Relaxed structures: monolayer TiS3 on TaSe2

The learned potential PET-MAD placed the sheet on the contact. DFT then relaxed the sheet and the contact's outer planes.

The sheet on a slab of the contact (S36Se40Ta20Ti12), relaxed in r2SCAN+rVV10:
108
Lattice="3.4011 5.006 0 -13.6042 10.012 0 0 0 33.0933" pbc="T T F"
Se -0.794 1.835 7.168
Se 2.267 3.337 7.168
Se -3.514 3.838 7.168
Se -0.453 5.34 7.168
Se -6.235 5.84 7.168
Se -3.174 7.342 7.168
Se -8.956 7.843 7.168
Se -5.895 9.345 7.168
Se -11.677 9.845 7.168
Se -8.616 11.347 7.168
Ta 1.134 1.669 8.841
Ta -1.587 3.671 8.841
Ta 1.474 5.173 8.841
Ta -4.308 5.673 8.841
Ta -1.247 7.175 8.841
Ta -7.029 7.676 8.841
Ta -3.968 9.178 8.841
Ta -9.75 9.678 8.841
Ta -6.689 11.18 8.841
Ta -9.41 13.182 8.841
Se -0.794 1.835 10.502
Se 2.267 3.337 10.502
Se -3.514 3.838 10.502
Se -0.453 5.34 10.502
Se -6.235 5.84 10.502
Se -3.174 7.342 10.502
Se -8.956 7.843 10.502
Se -5.895 9.345 10.502
Se -11.677 9.845 10.502
Se -8.616 11.347 10.502
Se 0.245 3.479 13.51
Se -2.518 5.509 13.544
Se 3.305 4.982 13.61
Se 0.588 7.023 13.57
Se -5.217 7.519 13.603
Se -2.159 9.019 13.644
Se -7.928 9.495 13.628
Se -10.645 11.481 13.582
Se -4.856 11.039 13.689
Se -7.557 13.004 13.672
Ta 1.015 1.684 15.23
Ta -1.641 3.738 15.199
Ta 1.273 5.129 15.21
Ta -1.363 7.093 15.231
Ta -4.419 5.706 15.263
Ta -7.087 7.725 15.333
Ta -4.141 9.147 15.305
Ta -9.845 9.729 15.308
Ta -6.848 11.1 15.326
Ta -9.555 13.113 15.27
Se 0.23 3.499 16.917
Se 3.271 5.011 16.862
Se -2.47 5.488 16.919
Se 0.611 7.03 16.858
Se -2.107 8.996 16.893
Se -7.601 13.019 16.942
Se -5.175 7.486 17.01
Se -7.948 9.5 17.027
Se -4.849 11.022 16.966
Se -10.697 11.515 16.965
S 0.44 0.798 20.303
S -2.972 3.775 20.278
S 0.436 3.753 20.348
S -6.372 5.793 20.285
S -2.985 5.81 20.334
S 0.421 5.788 20.288
S -9.764 8.774 20.304
S -6.374 8.774 20.303
S -2.99 8.764 20.318
S -9.759 10.809 20.318
S -6.385 10.81 20.307
S -9.775 13.781 20.295
Ti -4.68 4.776 21.803
Ti -1.276 4.782 21.809
Ti 2.135 4.79 21.807
Ti -11.471 9.788 21.802
Ti -8.071 9.787 21.812
Ti -4.677 9.795 21.803
S -1.275 2.281 22.698
S -8.074 7.286 22.699
S -4.679 7.285 22.698
S -1.271 7.285 22.698
S -11.471 12.294 22.7
S -8.072 12.294 22.7
S -6.377 4.784 23.574
S -2.977 4.778 23.575
S 0.429 4.788 23.576
S -13.172 9.79 23.574
S -9.775 9.79 23.578
S -6.371 9.789 23.578
Ti -2.974 2.28 24.471
Ti 0.429 2.282 24.467
Ti -9.774 7.287 24.47
Ti -6.375 7.285 24.47
Ti -2.975 7.285 24.465
Ti -9.773 12.294 24.47
S -1.271 1.263 25.969
S -1.272 3.298 25.968
S 2.128 3.3 25.968
S -8.075 6.269 25.972
S -4.673 6.267 25.968
S -1.275 6.267 25.968
S -8.074 8.304 25.97
S -4.673 8.302 25.968
S -1.276 8.303 25.968
S -11.475 11.277 25.969
S -8.074 11.275 25.97
S -8.073 13.31 25.972

The sheet on a slab of the contact (S48Se52Ta26Ti16), relaxed in r2SCAN+rVV10:
142
Lattice="3.4011 5.006 0 -17.0053 15.0179 0 0 0 33.0135" pbc="T T F"
Se -0.872 1.797 7.149
Se 2.267 3.337 7.149
Se -3.75 3.722 7.149
Se -0.61 5.263 7.149
Se -3.488 7.188 7.149
Se -6.366 9.113 7.149
Se -3.227 10.654 7.149
Se -9.244 11.039 7.149
Se -6.105 12.579 7.149
Se -12.122 12.964 7.149
Se -8.982 14.505 7.149
Se -14.999 14.89 7.149
Se -11.86 16.43 7.149
Ta 1.134 1.669 8.807
Ta -1.744 3.594 8.807
Ta 1.395 5.134 8.807
Ta -4.622 5.519 8.807
Ta -1.483 7.06 8.807
Ta -7.5 7.445 8.807
Ta -4.36 8.985 8.807
Ta -10.378 9.37 8.807
Ta -7.238 10.911 8.807
Ta -10.116 12.836 8.807
Ta -12.994 14.761 8.807
Ta -9.854 16.302 8.807
Ta -12.732 18.227 8.807
Se -0.872 1.797 10.455
Se 2.267 3.337 10.455
Se -3.75 3.722 10.455
Se -0.61 5.263 10.455
Se -3.488 7.188 10.455
Se -6.366 9.113 10.455
Se -3.227 10.654 10.455
Se -9.244 11.039 10.455
Se -6.105 12.579 10.455
Se -12.122 12.964 10.455
Se -8.982 14.505 10.455
Se -14.999 14.89 10.455
Se -11.86 16.43 10.455
Se 0.3 3.406 13.487
Se -2.666 5.337 13.5
Se 0.585 6.898 13.518
Se -5.495 7.346 13.504
Se -2.338 8.762 13.496
Se -5.244 10.788 13.47
Se -8.363 9.253 13.591
Se -8.113 12.691 13.565
Se -10.999 14.58 13.627
Se -13.856 16.506 13.576
Se -13.572 19.987 13.607
Se -11.241 11.157 13.672
Se -14.109 13.061 13.678
Ta -1.64 3.614 15.146
Ta -4.74 5.514 15.123
Ta -1.408 6.917 15.134
Ta -4.327 9.078 15.134
Ta 1.337 5.036 15.188
Ta -7.509 7.346 15.174
Ta -7.181 10.915 15.209
Ta -15.859 16.684 15.228
Ta -10.372 9.273 15.253
Ta -10.021 12.846 15.289
Ta -12.982 14.812 15.296
Ta -9.883 16.206 15.296
Ta -12.787 18.141 15.265
Se -2.681 5.355 16.77
Se 0.545 6.933 16.799
Se -5.454 7.331 16.788
Se -2.325 8.772 16.767
Se -8.301 9.221 16.838
Se 0.234 3.446 16.894
Se 3.372 5.002 16.855
Se -5.182 10.753 16.879
Se -11.215 11.132 16.897
Se -8.057 12.651 16.948
Se -14.139 13.066 16.906
Se -10.998 14.571 16.97
Se -13.91 16.537 16.962
S -2.408 3.727 20.208
S -5.826 5.741 20.201
S 0.997 5.745 20.223
S -9.238 8.718 20.237
S -5.824 8.735 20.211
S -9.223 10.753 20.216
S -12.614 13.73 20.233
S -9.229 13.733 20.232
S -16.004 15.769 20.233
S -12.605 15.766 20.239
S -9.234 15.769 20.24
S -12.618 18.739 20.229
S 1.01 3.71 20.263
S -2.407 5.762 20.251
S -2.418 8.712 20.265
S -5.839 10.771 20.266
Ti -4.115 4.738 21.727
Ti -0.707 4.735 21.732
Ti 2.699 4.743 21.738
Ti -10.928 9.744 21.73
Ti -7.531 9.735 21.732
Ti -4.123 9.743 21.732
Ti -14.314 14.747 21.732
Ti -10.92 14.745 21.741
S -0.711 2.236 22.627
S -7.52 7.236 22.623
S -4.122 7.238 22.622
S -0.709 7.24 22.624
S -10.921 12.243 22.628
S -7.526 12.243 22.626
S -14.313 17.253 22.63
S -10.918 17.252 22.631
S -2.414 4.734 23.498
S 0.99 4.742 23.504
S -9.226 9.74 23.502
S -5.823 9.736 23.5
S -2.416 9.746 23.497
S -12.62 14.748 23.509
S -9.218 14.746 23.508
S -16.012 14.75 23.507
Ti -2.413 2.236 24.397
Ti 0.989 2.237 24.397
Ti -5.82 7.237 24.395
Ti -2.416 7.24 24.388
Ti -12.619 12.244 24.4
Ti -9.221 12.242 24.399
Ti -5.821 12.241 24.392
Ti -12.616 17.252 24.401
S -0.713 1.219 25.897
S -0.713 3.254 25.897
S -4.114 6.221 25.891
S -0.716 6.223 25.892
S -7.522 8.253 25.893
S -4.117 8.256 25.89
S -0.718 8.259 25.892
S -10.92 11.225 25.901
S -7.518 11.223 25.895
S -4.119 11.224 25.893
S -14.317 13.262 25.903
S -10.919 13.261 25.9
S -7.518 13.258 25.897
S -14.318 16.237 25.901
S -10.918 16.233 25.901
S -14.317 18.272 25.899
